Relaxed structures from a DFT study of these cases:
- MoCl5 adsorbed on a full inhibitor layer of benzaldehyde (bound by benzaldehyde → C7H5O* + ½ H2; 2.0 per nm²) on bare Mo(110)
- the reaction MoCl5 → MoCl4* + Cl* at a full inhibitor layer of benzaldehyde (bound by benzaldehyde → C7H5O* + ½ H2; 2.0 per nm²) on bare Mo(110)
- the reaction MoCl5 → MoCl4* + Cl* at a full inhibitor layer of benzaldehyde (bound by benzaldehyde → C7H5O* + ½ H2; 2.0 per nm²), less one molecule per cell, on bare Mo(110)

They can include metastable forms and reference structures, such as a clean host or a free molecule. Learned potentials proposed many of the starting structures, and made any amorphous part.

A slab (C21Cl5H15Mo89O3, net moment 2.6 μB), relaxed in r2SCAN+rVV10 with the first 44 atoms held:
133
Lattice="12.9631 0 0 -6.1003 11.8623 0 0 0 27.5" pbc="T T F"
Mo 6.482 0 6
Mo 9.15 0.539 6
Mo 11.819 1.078 6
Mo 1.525 1.618 6
Mo 4.194 2.157 6
Mo 6.863 2.696 6
Mo 9.532 3.235 6
Mo -0.762 3.774 6
Mo 1.906 4.314 6
Mo 4.575 4.853 6
Mo 7.244 5.392 6
Mo -3.05 5.931 6
Mo -0.381 6.47 6
Mo 2.288 7.01 6
Mo 4.957 7.549 6
Mo 7.625 8.088 6
Mo -2.669 8.627 6
Mo 0 9.166 6
Mo 2.669 9.706 6
Mo 5.338 10.245 6
Mo -4.957 10.784 6
Mo -2.288 11.323 6
Mo 0 0 8.223
Mo 2.669 0.539 8.223
Mo 5.338 1.078 8.223
Mo 8.007 1.618 8.223
Mo 10.676 2.157 8.223
Mo 0.381 2.696 8.223
Mo 3.05 3.235 8.223
Mo 5.719 3.774 8.223
Mo 8.388 4.314 8.223
Mo -1.906 4.853 8.223
Mo 0.763 5.392 8.223
Mo 3.431 5.931 8.223
Mo 6.1 6.47 8.223
Mo 8.769 7.01 8.223
Mo -1.525 7.549 8.223
Mo 1.144 8.088 8.223
Mo 3.813 8.627 8.223
Mo 6.482 9.166 8.223
Mo -3.813 9.706 8.223
Mo -1.144 10.245 8.223
Mo 1.525 10.784 8.223
Mo 4.194 11.323 8.223
Mo 1.525 1.646 10.449
Mo -0.745 3.775 10.449
Mo 1.892 4.368 10.413
Mo 4.58 4.851 10.448
Mo 2.276 7.011 10.422
Mo 4.985 7.521 10.437
Mo 7.659 8.076 10.432
Mo -0.027 9.16 10.45
Mo 5.348 10.202 10.397
Mo -4.978 10.78 10.433
Mo -2.29 11.328 10.432
Mo 9.148 0.565 10.462
Mo 11.797 1.049 10.469
Mo 4.194 2.158 10.472
Mo 6.842 2.716 10.481
Mo 9.532 3.238 10.456
Mo 7.269 5.402 10.454
Mo -3.036 5.926 10.481
Mo -0.391 6.493 10.479
Mo -2.668 8.632 10.468
Mo 2.656 9.724 10.459
Mo 0.386 11.855 10.484
Mo 12.913 0.017 12.536
Mo 3.83 8.629 12.537
Mo 2.55 0.507 12.618
Mo 0.467 2.744 12.563
Mo 3.039 3.274 12.639
Mo 5.784 3.852 12.628
Mo 0.803 5.366 12.587
Mo 6.099 6.469 12.571
Mo 6.483 9.215 12.633
Mo -3.821 9.718 12.615
Mo 1.453 10.705 12.604
Mo 5.257 1.15 12.683
Mo 8.103 1.517 12.669
Mo 10.808 2.217 12.659
Mo 8.386 4.274 12.706
Mo -1.889 4.857 12.672
Mo 3.445 5.926 12.697
Mo 8.717 7.062 12.657
Mo -1.502 7.513 12.692
Mo 1.164 8.073 12.696
Mo -1.179 10.287 12.713
Mo 4.228 11.254 12.822
C 4.106 2.348 14.235
O 7.814 0.052 14.332
C 9.131 0.386 14.256
O 5.427 2.672 14.338
C 4.807 9.709 14.273
O 6.119 9.574 14.577
C 3.849 0.986 14.679
C 9.38 1.738 14.697
C 1.979 6.478 14.697
C 4.328 7.237 14.745
C 3.91 8.633 14.699
C -2.777 10.068 14.732
C 4.943 0.039 14.836
C 2.481 0.546 14.832
C 8.26 2.647 14.834
C 10.949 3.606 14.82
C 9.826 4.516 14.77
C 2.491 8.897 14.751
C -3.877 11.007 14.771
C 10.739 2.194 14.869
C 3.384 6.178 14.907
C 1.542 7.856 14.882
C -1.416 10.506 14.943
C 8.486 4.037 14.951
H 1.27 5.709 15.03
H 5.369 7.048 15.019
H -3.012 9.04 15.006
H 9.994 5.508 15.14
Cl -1.446 7.128 15.133
Cl 8.169 7.288 15.081
H 2.199 9.887 15.074
H -4.839 10.645 15.124
H 5.896 0.401 15.199
H 7.307 2.255 15.16
H -1.079 3.992 15.213
H 1.763 1.227 15.266
H 11.449 1.537 15.353
H 3.685 5.242 15.362
H 0.636 8.053 15.434
H 7.772 4.673 15.458
H -0.743 9.873 15.508
Mo -3.102 7.87 16.929
Cl 9.686 5.823 17.925
Cl -4.704 9.208 17.881
Cl -1.292 8.788 18.034

A slab (C21Cl5H15Mo89O3, net moment 2.2 μB), relaxed in r2SCAN+rVV10 with the first 44 atoms held:
133
Lattice="12.9631 0 0 -6.1003 11.8623 0 0 0 27.5" pbc="T T F"
Mo 6.482 0 6
Mo 9.15 0.539 6
Mo 11.819 1.078 6
Mo 1.525 1.618 6
Mo 4.194 2.157 6
Mo 6.863 2.696 6
Mo 9.532 3.235 6
Mo -0.762 3.774 6
Mo 1.906 4.314 6
Mo 4.575 4.853 6
Mo 7.244 5.392 6
Mo -3.05 5.931 6
Mo -0.381 6.47 6
Mo 2.288 7.01 6
Mo 4.957 7.549 6
Mo 7.625 8.088 6
Mo -2.669 8.627 6
Mo 0 9.166 6
Mo 2.669 9.706 6
Mo 5.338 10.245 6
Mo -4.957 10.784 6
Mo -2.288 11.323 6
Mo 0 0 8.223
Mo 2.669 0.539 8.223
Mo 5.338 1.078 8.223
Mo 8.007 1.618 8.223
Mo 10.676 2.157 8.223
Mo 0.381 2.696 8.223
Mo 3.05 3.235 8.223
Mo 5.719 3.774 8.223
Mo 8.388 4.314 8.223
Mo -1.906 4.853 8.223
Mo 0.763 5.392 8.223
Mo 3.431 5.931 8.223
Mo 6.1 6.47 8.223
Mo 8.769 7.01 8.223
Mo -1.525 7.549 8.223
Mo 1.144 8.088 8.223
Mo 3.813 8.627 8.223
Mo 6.482 9.166 8.223
Mo -3.813 9.706 8.223
Mo -1.144 10.245 8.223
Mo 1.525 10.784 8.223
Mo 4.194 11.323 8.223
Mo 6.863 2.729 10.445
Mo 9.533 3.243 10.449
Mo -0.772 3.763 10.441
Mo 1.872 4.34 10.432
Mo 4.559 4.846 10.44
Mo 2.266 7 10.419
Mo 4.969 7.521 10.422
Mo 0.019 9.177 10.416
Mo 5.365 10.223 10.445
Mo -2.273 11.317 10.441
Mo 6.51 -0.001 10.457
Mo 9.153 0.554 10.461
Mo 11.805 1.038 10.464
Mo 1.501 1.629 10.462
Mo 4.181 2.18 10.453
Mo 7.237 5.403 10.454
Mo 9.893 5.911 10.466
Mo -0.412 6.481 10.484
Mo 7.664 8.088 10.457
Mo -2.656 8.638 10.483
Mo 2.674 9.746 10.482
Mo -4.934 10.781 10.469
Mo 6.08 6.478 12.547
Mo 3.807 8.584 12.531
Mo 5.374 1.124 12.609
Mo 7.974 1.721 12.638
Mo 10.685 2.184 12.563
Mo 0.405 2.719 12.584
Mo 3.039 3.261 12.638
Mo 0.727 5.335 12.605
Mo 8.736 7.045 12.621
Mo -1.5 7.559 12.567
Mo 6.506 9.176 12.588
Mo -1.086 10.261 12.639
Mo 1.536 10.817 12.64
Mo 2.696 0.492 12.654
Mo 5.726 3.858 12.678
Mo 8.388 4.344 12.743
Mo -1.867 4.871 12.737
Mo 3.376 5.934 12.668
Mo 1.129 8.101 12.659
Mo -3.768 9.72 12.711
Mo -6.076 11.86 12.703
Mo 4.392 11.237 12.88
O 8.311 0.345 14.186
C 9.638 0.818 14.193
C 4.334 2.908 14.298
C 4.687 9.597 14.312
C 1.778 6.475 14.641
O 5.992 9.191 14.635
C 4.293 1.487 14.691
C 9.749 2.163 14.712
C 8.509 2.971 14.741
O 5.364 3.639 14.701
C 3.733 8.578 14.7
C 2.314 8.886 14.719
C 3.041 0.786 14.814
C 11.012 2.828 14.81
C 4.131 7.177 14.762
C -3.015 11.212 14.776
C 5.527 0.791 14.852
H 1.055 5.7 14.934
C 3.17 6.139 14.877
C 1.34 7.85 14.851
Cl -4.097 8.29 14.853
C -1.76 10.489 14.891
C -0.551 11.216 14.915
C -1.908 4.271 14.99
C 8.573 4.385 14.988
C 9.854 5.014 15.022
H -1.099 2.241 15.136
H 7.613 2.503 15.122
H 5.154 6.958 15.067
H 2.076 9.884 15.075
Cl 12.938 0 15.184
H 6.379 1.334 15.225
H -3.876 10.74 15.219
H 2.199 1.279 15.278
H 3.446 5.193 15.325
H -1.788 9.503 15.336
H 0.328 10.743 15.333
H -1.027 4.707 15.445
H 7.728 4.889 15.442
H -3.068 6.041 15.359
H 0.41 8.048 15.371
Mo 6.915 9.418 16.392
Cl 6.773 7.255 17.161
Cl 5.046 10.138 17.516
Cl -4.43 10.311 17.76

A slab (C21Cl5H15Mo89O3, net moment 2.5 μB), relaxed in r2SCAN+rVV10 with the first 44 atoms held:
133
Lattice="12.9631 0 0 -6.1003 11.8623 0 0 0 27.5" pbc="T T F"
Mo 6.482 0 6
Mo 9.15 0.539 6
Mo 11.819 1.078 6
Mo 1.525 1.618 6
Mo 4.194 2.157 6
Mo 6.863 2.696 6
Mo 9.532 3.235 6
Mo -0.762 3.774 6
Mo 1.906 4.314 6
Mo 4.575 4.853 6
Mo 7.244 5.392 6
Mo -3.05 5.931 6
Mo -0.381 6.47 6
Mo 2.288 7.01 6
Mo 4.957 7.549 6
Mo 7.625 8.088 6
Mo -2.669 8.627 6
Mo 0 9.166 6
Mo 2.669 9.706 6
Mo 5.338 10.245 6
Mo -4.957 10.784 6
Mo -2.288 11.323 6
Mo 0 0 8.223
Mo 2.669 0.539 8.223
Mo 5.338 1.078 8.223
Mo 8.007 1.618 8.223
Mo 10.676 2.157 8.223
Mo 0.381 2.696 8.223
Mo 3.05 3.235 8.223
Mo 5.719 3.774 8.223
Mo 8.388 4.314 8.223
Mo -1.906 4.853 8.223
Mo 0.763 5.392 8.223
Mo 3.431 5.931 8.223
Mo 6.1 6.47 8.223
Mo 8.769 7.01 8.223
Mo -1.525 7.549 8.223
Mo 1.144 8.088 8.223
Mo 3.813 8.627 8.223
Mo 6.482 9.166 8.223
Mo -3.813 9.706 8.223
Mo -1.144 10.245 8.223
Mo 1.525 10.784 8.223
Mo 4.194 11.323 8.223
Mo 1.523 1.645 10.448
Mo -0.745 3.775 10.447
Mo 1.893 4.368 10.412
Mo 4.581 4.852 10.446
Mo 2.275 7.011 10.423
Mo 4.986 7.519 10.438
Mo 7.66 8.08 10.433
Mo 5.349 10.201 10.399
Mo -4.978 10.778 10.439
Mo -2.29 11.327 10.436
Mo 9.147 0.565 10.463
Mo 11.794 1.049 10.469
Mo 4.194 2.158 10.472
Mo 6.842 2.716 10.48
Mo 9.532 3.236 10.452
Mo 7.268 5.403 10.452
Mo -3.034 5.928 10.476
Mo -0.389 6.495 10.477
Mo -2.664 8.632 10.472
Mo -0.029 9.161 10.453
Mo 2.655 9.723 10.461
Mo 0.386 11.855 10.486
Mo 12.913 0.015 12.536
Mo 3.829 8.627 12.536
Mo 2.551 0.514 12.618
Mo 0.466 2.745 12.559
Mo 3.041 3.278 12.635
Mo 5.785 3.853 12.626
Mo 0.801 5.37 12.589
Mo 6.1 6.465 12.574
Mo 8.729 7.069 12.638
Mo 6.479 9.215 12.638
Mo -3.825 9.726 12.624
Mo 1.45 10.708 12.609
Mo 5.259 1.151 12.685
Mo 8.105 1.518 12.671
Mo 10.808 2.213 12.657
Mo 8.383 4.27 12.692
Mo -1.888 4.862 12.654
Mo 3.445 5.926 12.7
Mo -1.5 7.519 12.71
Mo 1.157 8.073 12.699
Mo -1.188 10.289 12.724
Mo 4.224 11.253 12.822
C 4.114 2.361 14.232
O 7.811 0.062 14.338
C 9.131 0.389 14.259
O 5.436 2.677 14.338
C 4.807 9.707 14.275
O 6.118 9.573 14.587
C 3.849 1.001 14.676
C 9.385 1.741 14.699
C 9.837 4.512 14.725
C 1.972 6.478 14.692
C 3.906 8.632 14.699
C 2.488 8.898 14.745
C 4.937 0.049 14.837
C 2.479 0.57 14.826
C 8.269 2.652 14.836
C 10.965 3.605 14.803
C 4.322 7.236 14.753
C -2.795 10.079 14.767
C -3.884 11.03 14.773
C 10.746 2.196 14.871
C 8.49 4.045 14.927
C 3.377 6.178 14.911
C 1.537 7.856 14.879
H 10.036 5.546 14.978
H 1.262 5.712 15.029
H 5.36 7.043 15.034
Cl 8.151 7.282 15.049
C -1.438 10.52 14.965
H -3.024 9.09 15.13
H 2.196 9.889 15.069
H -4.856 10.678 15.109
H 5.892 0.409 15.199
H 7.317 2.268 15.173
H -1.072 3.996 15.211
Cl -1.465 7.208 15.174
H 1.762 1.258 15.254
H 11.454 1.542 15.361
H 7.77 4.677 15.43
H 3.676 5.244 15.369
H 0.633 8.05 15.433
H -0.761 9.881 15.516
Mo -3.255 6.609 16.929
Cl -1.625 5.327 17.94
Cl -3.154 8.672 17.898
Cl 7.911 5.671 18.03

A slab (C21Cl5H15Mo89O3), relaxed in r2SCAN+rVV10 with the first 44 atoms held:
133
Lattice="12.9631 0 0 -6.1003 11.8623 0 0 0 27.5" pbc="T T F"
Mo 6.482 0 6
Mo 9.15 0.539 6
Mo 11.819 1.078 6
Mo 1.525 1.618 6
Mo 4.194 2.157 6
Mo 6.863 2.696 6
Mo 9.532 3.235 6
Mo -0.762 3.774 6
Mo 1.906 4.314 6
Mo 4.575 4.853 6
Mo 7.244 5.392 6
Mo -3.05 5.931 6
Mo -0.381 6.47 6
Mo 2.288 7.01 6
Mo 4.957 7.549 6
Mo 7.625 8.088 6
Mo -2.669 8.627 6
Mo 0 9.166 6
Mo 2.669 9.706 6
Mo 5.338 10.245 6
Mo -4.957 10.784 6
Mo -2.288 11.323 6
Mo 0 0 8.223
Mo 2.669 0.539 8.223
Mo 5.338 1.078 8.223
Mo 8.007 1.618 8.223
Mo 10.676 2.157 8.223
Mo 0.381 2.696 8.223
Mo 3.05 3.235 8.223
Mo 5.719 3.774 8.223
Mo 8.388 4.314 8.223
Mo -1.906 4.853 8.223
Mo 0.763 5.392 8.223
Mo 3.431 5.931 8.223
Mo 6.1 6.47 8.223
Mo 8.769 7.01 8.223
Mo -1.525 7.549 8.223
Mo 1.144 8.088 8.223
Mo 3.813 8.627 8.223
Mo 6.482 9.166 8.223
Mo -3.813 9.706 8.223
Mo -1.144 10.245 8.223
Mo 1.525 10.784 8.223
Mo 4.194 11.323 8.223
Mo 1.524 1.654 10.449
Mo 4.197 2.161 10.432
Mo 2.284 7.015 10.411
Mo 4.954 7.538 10.397
Mo 7.649 8.075 10.445
Mo -2.663 8.608 10.434
Mo 0.008 9.135 10.42
Mo 5.357 10.214 10.393
Mo -4.951 10.775 10.436
Mo -2.277 11.326 10.427
Mo 9.146 0.582 10.455
Mo 11.82 1.068 10.467
Mo 6.834 2.713 10.506
Mo 9.518 3.25 10.467
Mo -0.762 3.786 10.451
Mo 1.903 4.351 10.453
Mo 4.57 4.844 10.457
Mo 7.236 5.391 10.481
Mo 9.896 5.931 10.523
Mo -0.397 6.461 10.499
Mo 2.666 9.748 10.454
Mo 0.398 11.855 10.457
Mo 6.056 6.485 12.5
Mo 3.842 8.658 12.529
Mo 6.858 11.807 12.502
Mo 2.708 0.598 12.617
Mo 10.827 2.182 12.584
Mo 0.463 2.717 12.644
Mo 0.766 5.41 12.555
Mo -3.845 9.686 12.614
Mo -1.163 10.222 12.576
Mo 1.478 10.756 12.599
Mo 5.359 1.027 12.67
Mo 8.07 1.619 12.675
Mo 3.045 3.327 12.67
Mo 5.624 3.669 12.722
Mo 3.442 5.996 12.694
Mo 8.79 7.045 12.731
Mo 1.179 8.117 12.671
Mo 6.479 9.218 12.656
Mo 8.439 4.233 12.794
Mo -1.882 4.828 12.769
Mo -1.535 7.552 12.76
Mo 4.272 11.269 12.832
C 9.135 0.422 14.224
O 7.812 0.2 14.336
C 4.82 9.747 14.297
C -1.913 11.664 14.325
Cl 7.318 5.936 14.466
Cl 1.006 0.8 14.571
C 1.938 6.583 14.636
O 6.112 9.491 14.617
C 9.62 1.711 14.666
C 3.859 8.727 14.695
C 2.439 9.009 14.669
C -2.281 10.298 14.682
O 5.318 0.449 14.763
Mo 3.763 1.791 14.821
C 11.034 1.799 14.797
C 8.795 2.904 14.844
C -1.281 3.069 14.773
C 4.259 7.35 14.822
C -2.967 7.518 14.833
C 1.495 7.954 14.834
C -4 8.531 14.813
C -1.258 9.3 14.811
C -3.669 9.916 14.808
C 3.337 6.286 14.909
Cl 2.126 3.542 15.018
C 9.495 4.14 15.031
C -2.043 4.271 14.971
H 1.214 5.834 14.971
C -1.59 7.914 14.969
H 2.144 9.994 15.017
H 11.572 0.912 15.096
H -0.245 3.093 15.088
H 5.282 7.173 15.119
H -0.284 9.659 15.116
H 7.99 8.289 15.216
H 7.836 2.793 15.336
Cl 5.509 3.41 15.281
H -3.214 6.574 15.293
H -4.366 10.6 15.264
H 3.64 5.374 15.4
H -1.576 5.089 15.512
H -0.94 7.257 15.531
H 0.652 8.132 15.477
H 8.979 4.883 15.615
Cl 3.329 1.183 17.072

A slab (C14Cl5H10Mo89O2), relaxed in r2SCAN+rVV10 with the first 44 atoms held:
120
Lattice="12.9631 0 0 -6.1003 11.8623 0 0 0 25" pbc="T T F"
Mo 6.482 0 6
Mo 9.15 0.539 6
Mo 11.819 1.078 6
Mo 1.525 1.618 6
Mo 4.194 2.157 6
Mo 6.863 2.696 6
Mo 9.532 3.235 6
Mo -0.762 3.774 6
Mo 1.906 4.314 6
Mo 4.575 4.853 6
Mo 7.244 5.392 6
Mo -3.05 5.931 6
Mo -0.381 6.47 6
Mo 2.288 7.01 6
Mo 4.957 7.549 6
Mo 7.625 8.088 6
Mo -2.669 8.627 6
Mo 0 9.166 6
Mo 2.669 9.706 6
Mo 5.338 10.245 6
Mo -4.957 10.784 6
Mo -2.288 11.323 6
Mo 0 0 8.223
Mo 2.669 0.539 8.223
Mo 5.338 1.078 8.223
Mo 8.007 1.618 8.223
Mo 10.676 2.157 8.223
Mo 0.381 2.696 8.223
Mo 3.05 3.235 8.223
Mo 5.719 3.774 8.223
Mo 8.388 4.314 8.223
Mo -1.906 4.853 8.223
Mo 0.763 5.392 8.223
Mo 3.431 5.931 8.223
Mo 6.1 6.47 8.223
Mo 8.769 7.01 8.223
Mo -1.525 7.549 8.223
Mo 1.144 8.088 8.223
Mo 3.813 8.627 8.223
Mo 6.482 9.166 8.223
Mo -3.813 9.706 8.223
Mo -1.144 10.245 8.223
Mo 1.525 10.784 8.223
Mo 4.194 11.323 8.223
Mo 1.532 1.661 10.423
Mo 4.201 2.16 10.444
Mo 9.527 3.227 10.446
Mo -0.76 3.778 10.444
Mo 1.899 4.363 10.4
Mo 2.277 7.037 10.447
Mo -0.016 9.16 10.43
Mo 2.665 9.723 10.441
Mo 5.357 10.208 10.443
Mo -2.301 11.322 10.43
Mo 9.16 0.547 10.465
Mo 11.81 1.048 10.471
Mo 6.844 2.702 10.463
Mo 4.575 4.86 10.502
Mo 7.253 5.372 10.454
Mo 9.91 5.911 10.456
Mo -0.399 6.489 10.461
Mo 4.976 7.537 10.484
Mo 7.64 8.057 10.491
Mo -2.666 8.628 10.45
Mo -4.969 10.78 10.459
Mo 0.387 11.838 10.467
Mo 0.057 0.079 12.548
Mo 2.632 0.526 12.581
Mo 5.313 1.048 12.605
Mo 10.785 2.231 12.635
Mo 0.427 2.744 12.552
Mo 5.709 3.727 12.631
Mo 0.805 5.398 12.55
Mo 3.441 5.886 12.637
Mo 8.745 7.081 12.608
Mo -1.534 7.515 12.559
Mo 3.733 8.67 12.626
Mo 1.46 10.697 12.562
Mo 8.08 1.533 12.671
Mo 2.935 3.203 12.666
Mo 8.384 4.24 12.691
Mo -1.913 4.891 12.668
Mo 6.15 6.429 12.719
Mo 1.147 8.045 12.662
Mo 6.368 9.142 12.735
Mo -3.784 9.702 12.694
Mo -1.158 10.239 12.728
Mo 4.173 11.312 12.742
C 9.091 0.397 14.241
C 3.782 1.945 14.202
O 5.116 2.388 14.236
O 7.781 0.048 14.315
Cl 5.972 10.906 14.54
C 3.675 0.583 14.711
C 9.345 1.763 14.683
Mo 4.94 7.81 14.672
C 10.709 2.221 14.841
C 8.239 2.707 14.799
C 10.947 3.635 14.815
C 9.848 4.574 14.8
Cl 4.759 5.412 14.775
C -1.186 11.658 14.76
C -3.685 11.772 14.829
C 8.494 4.103 14.942
Cl 7.467 7.3 14.864
Cl 2.439 8.325 14.872
C -2.5 9.584 14.935
C -3.718 10.321 14.941
C -1.23 10.244 14.97
H 5.817 0.298 15.081
H 7.272 2.339 15.125
H 1.571 0.479 15.196
H -1.058 3.983 15.185
H 10.046 5.581 15.151
H -2.534 8.543 15.239
H 11.426 1.56 15.307
H 7.767 4.731 15.44
H -0.376 9.738 15.402
H -4.594 9.855 15.376
Cl 5.137 8.681 16.849

A slab (C14Cl5H10Mo89O2), relaxed in r2SCAN+rVV10 with the first 44 atoms held:
120
Lattice="12.9631 0 0 -6.1003 11.8623 0 0 0 25" pbc="T T F"
Mo 6.482 0 6
Mo 9.15 0.539 6
Mo 11.819 1.078 6
Mo 1.525 1.618 6
Mo 4.194 2.157 6
Mo 6.863 2.696 6
Mo 9.532 3.235 6
Mo -0.762 3.774 6
Mo 1.906 4.314 6
Mo 4.575 4.853 6
Mo 7.244 5.392 6
Mo -3.05 5.931 6
Mo -0.381 6.47 6
Mo 2.288 7.01 6
Mo 4.957 7.549 6
Mo 7.625 8.088 6
Mo -2.669 8.627 6
Mo 0 9.166 6
Mo 2.669 9.706 6
Mo 5.338 10.245 6
Mo -4.957 10.784 6
Mo -2.288 11.323 6
Mo 0 0 8.223
Mo 2.669 0.539 8.223
Mo 5.338 1.078 8.223
Mo 8.007 1.618 8.223
Mo 10.676 2.157 8.223
Mo 0.381 2.696 8.223
Mo 3.05 3.235 8.223
Mo 5.719 3.774 8.223
Mo 8.388 4.314 8.223
Mo -1.906 4.853 8.223
Mo 0.763 5.392 8.223
Mo 3.431 5.931 8.223
Mo 6.1 6.47 8.223
Mo 8.769 7.01 8.223
Mo -1.525 7.549 8.223
Mo 1.144 8.088 8.223
Mo 3.813 8.627 8.223
Mo 6.482 9.166 8.223
Mo -3.813 9.706 8.223
Mo -1.144 10.245 8.223
Mo 1.525 10.784 8.223
Mo 4.194 11.323 8.223
Mo 1.532 1.662 10.422
Mo 4.201 2.16 10.446
Mo 9.527 3.226 10.445
Mo -0.758 3.778 10.444
Mo 1.899 4.362 10.4
Mo 2.277 7.038 10.446
Mo -2.668 8.625 10.449
Mo -0.017 9.161 10.43
Mo 2.664 9.724 10.441
Mo 5.356 10.209 10.443
Mo -2.302 11.322 10.431
Mo 9.159 0.547 10.465
Mo 11.81 1.048 10.471
Mo 6.844 2.702 10.462
Mo 4.575 4.86 10.503
Mo 7.254 5.371 10.454
Mo 9.91 5.911 10.456
Mo -0.398 6.489 10.461
Mo 4.977 7.537 10.482
Mo 7.641 8.058 10.49
Mo -4.969 10.78 10.458
Mo 0.387 11.84 10.467
Mo 0.057 0.078 12.549
Mo 2.629 0.528 12.581
Mo 5.313 1.052 12.606
Mo 10.785 2.232 12.634
Mo 0.425 2.747 12.552
Mo 5.713 3.729 12.634
Mo 0.808 5.399 12.552
Mo 3.442 5.885 12.635
Mo 8.746 7.082 12.61
Mo -1.534 7.512 12.559
Mo 3.73 8.671 12.626
Mo 1.459 10.696 12.563
Mo 8.079 1.533 12.671
Mo 2.935 3.202 12.665
Mo 8.383 4.241 12.69
Mo -1.913 4.893 12.669
Mo 6.154 6.429 12.716
Mo 1.148 8.045 12.666
Mo 6.37 9.141 12.732
Mo -3.784 9.7 12.697
Mo -1.155 10.235 12.725
Mo 4.171 11.313 12.743
C 9.09 0.399 14.242
C 3.786 1.946 14.203
O 5.119 2.391 14.238
O 7.781 0.05 14.316
Cl 5.971 10.904 14.542
C 3.68 0.583 14.709
C 9.346 1.766 14.683
Mo 4.946 7.813 14.67
C 10.709 2.222 14.84
C 8.239 2.71 14.799
C 10.948 3.636 14.814
C 9.85 4.576 14.798
Cl 4.761 5.414 14.772
C -1.183 11.658 14.766
C -3.682 11.771 14.824
C 8.495 4.106 14.94
Cl 7.473 7.298 14.867
Cl 2.441 8.329 14.87
C -2.497 9.584 14.933
C -3.714 10.321 14.941
C -1.227 10.245 14.972
H 5.822 0.299 15.081
H 7.273 2.342 15.127
H 10.049 5.583 15.15
H 1.576 0.478 15.196
H -1.056 3.983 15.185
H -2.53 8.543 15.237
H 11.427 1.561 15.306
H 7.77 4.735 15.439
H -0.373 9.738 15.402
H -4.589 9.855 15.379
Cl 5.131 8.66 16.857

A slab (C14Cl5H10Mo89O2), relaxed in r2SCAN+rVV10 with the first 44 atoms held:
120
Lattice="12.9631 0 0 -6.1003 11.8623 0 0 0 25" pbc="T T F"
Mo 6.482 0 6
Mo 9.15 0.539 6
Mo 11.819 1.078 6
Mo 1.525 1.618 6
Mo 4.194 2.157 6
Mo 6.863 2.696 6
Mo 9.532 3.235 6
Mo -0.762 3.774 6
Mo 1.906 4.314 6
Mo 4.575 4.853 6
Mo 7.244 5.392 6
Mo -3.05 5.931 6
Mo -0.381 6.47 6
Mo 2.288 7.01 6
Mo 4.957 7.549 6
Mo 7.625 8.088 6
Mo -2.669 8.627 6
Mo 0 9.166 6
Mo 2.669 9.706 6
Mo 5.338 10.245 6
Mo -4.957 10.784 6
Mo -2.288 11.323 6
Mo 0 0 8.223
Mo 2.669 0.539 8.223
Mo 5.338 1.078 8.223
Mo 8.007 1.618 8.223
Mo 10.676 2.157 8.223
Mo 0.381 2.696 8.223
Mo 3.05 3.235 8.223
Mo 5.719 3.774 8.223
Mo 8.388 4.314 8.223
Mo -1.906 4.853 8.223
Mo 0.763 5.392 8.223
Mo 3.431 5.931 8.223
Mo 6.1 6.47 8.223
Mo 8.769 7.01 8.223
Mo -1.525 7.549 8.223
Mo 1.144 8.088 8.223
Mo 3.813 8.627 8.223
Mo 6.482 9.166 8.223
Mo -3.813 9.706 8.223
Mo -1.144 10.245 8.223
Mo 1.525 10.784 8.223
Mo 4.194 11.323 8.223
Mo 9.143 0.535 10.444
Mo 11.812 1.034 10.423
Mo 9.545 3.236 10.43
Mo 1.887 4.35 10.442
Mo 4.579 4.835 10.441
Mo 7.26 5.398 10.43
Mo 9.91 5.931 10.45
Mo 4.969 7.521 10.446
Mo 5.346 10.197 10.401
Mo -4.96 10.781 10.444
Mo -2.282 11.333 10.445
Mo 1.534 1.648 10.472
Mo 4.185 2.148 10.464
Mo 6.857 2.72 10.467
Mo -0.75 3.779 10.459
Mo -0.397 6.501 10.491
Mo 2.268 7.021 10.483
Mo 7.642 8.07 10.461
Mo -2.665 8.648 10.456
Mo -0.009 9.187 10.454
Mo 2.67 9.698 10.503
Mo 0.401 11.857 10.462
Mo 0.324 2.618 12.55
Mo 2.56 0.466 12.634
Mo 8.028 1.646 12.604
Mo 10.709 2.168 12.581
Mo 5.784 3.861 12.563
Mo 3.513 5.888 12.624
Mo 8.782 7.044 12.56
Mo -1.503 7.477 12.609
Mo 3.805 8.67 12.635
Mo 6.441 9.162 12.553
Mo 1.536 10.833 12.635
Mo 6.817 11.813 12.553
Mo 5.266 1.161 12.671
Mo 3.07 3.247 12.743
Mo 8.4 4.322 12.726
Mo -1.934 4.853 12.698
Mo 0.878 5.416 12.735
Mo 6.099 6.512 12.662
Mo 1.094 8.129 12.715
Mo -3.807 9.667 12.67
Mo -1.139 10.318 12.69
Mo 4.312 11.355 12.669
O 8.235 0.311 14.237
C 9.569 0.759 14.202
C 4.254 2.3 14.241
O 5.564 2.647 14.315
Cl 1.272 3.658 14.542
C 3.998 0.933 14.682
C 9.672 2.121 14.71
Mo 2.302 6.754 14.67
C 2.635 0.478 14.84
C 10.93 2.8 14.825
C 8.431 2.905 14.762
Cl 2.488 9.153 14.773
C -2.606 9.985 14.797
C -3.704 10.925 14.813
C -0.996 11.852 14.798
C -2.003 4.251 14.94
C 9.738 4.983 14.932
Cl 4.805 6.24 14.871
Cl -0.226 7.268 14.86
C -1.251 10.455 14.94
C 8.471 4.318 14.971
H 6.071 0.357 15.127
H 7.53 2.399 15.083
H -2.804 8.979 15.149
H 11.776 2.231 15.19
H 9.767 6.025 15.234
H -4.663 10.578 15.185
H 1.919 1.139 15.308
H -1.132 4.718 15.385
H 7.615 4.823 15.4
H -0.526 9.827 15.44
Cl 2.112 5.91 16.856
